Relaxed point defects in SrHfSe3 (Pnma)

Each is one defect in a periodic cell, named by the atoms that it adds and removes. Nearby atoms may have rearranged, and its site needn't be the most stable one. Unless it was free, the lattice is the bulk crystal's, which may come from another functional.

One Se vacancy (Hf12Se35Sr12), relaxed in r2SCAN:
59
Lattice="-7.431 0 6.9983 -14.862 -10.1718 20.9949 14.862 10.1718 0" pbc="T T T"
Se 3.628 2.568 0.696
Se 12.453 9.614 2.17
Hf -0.289 -0.127 3.371
Sr 10.479 7.524 3.356
Hf 7.424 5.105 3.505
Se 7.564 7.631 4.233
Se 2.276 4.584 4.825
Se -1.388 0.509 5.697
Se 5.985 4.584 5.684
Sr 0.52 2.703 6.903
Hf -3.682 0.007 7.046
Hf 3.726 5.115 6.986
Sr 6.8 7.623 7.194
Se 3.509 2.493 7.594
Se 1.44 5.586 8.313
Se -5.946 -0.502 8.46
Se -2.302 -0.514 9.23
Se 5.16 5.56 9.176
Se -0.127 2.546 9.848
Sr -4.323 -2.74 10.176
Hf -0.017 -0.009 10.462
Sr -3.032 2.644 10.671
Se -7.233 -2.523 11.244
Se 2.279 4.562 11.791
Se -8.87 -5.61 12.659
Se -1.53 0.512 12.664
Se -3.63 -2.448 13.233
Se -11.044 -2.546 13.357
Sr 0.626 2.534 13.771
Hf 3.709 5.043 13.959
Sr -8.092 -2.577 14.221
Hf -3.531 -0.046 14.294
Se 3.566 2.509 14.709
Se -5.981 -0.498 15.242
Se 1.419 5.55 15.281
Se -9.659 -4.722 16.137
Se -2.233 -0.591 16.325
Se -0.108 2.518 16.778
Sr -4.414 -2.611 17.312
Hf 0.007 5.047 17.485
Sr -3.053 2.549 17.666
Se -7.342 -2.546 18.15
Se -12.589 -5.591 18.807
Se -5.184 0.507 18.766
Se -8.905 -5.518 19.666
Se -1.435 0.523 19.712
Sr -14.222 -7.605 20.885
Hf -3.798 0.007 20.899
Hf -11.171 -5.044 20.989
Sr -8.065 -2.579 21.154
Se -13.436 -4.608 22.303
Se -6.007 -0.54 22.321
Se -9.707 -4.551 23.161
Se -14.807 -7.737 23.983
Hf -14.854 -5.095 24.505
Hf -7.312 0.021 24.588
Sr -17.895 -7.586 24.706
Se -19.975 -9.645 25.866
Se -11.012 -2.546 27.274
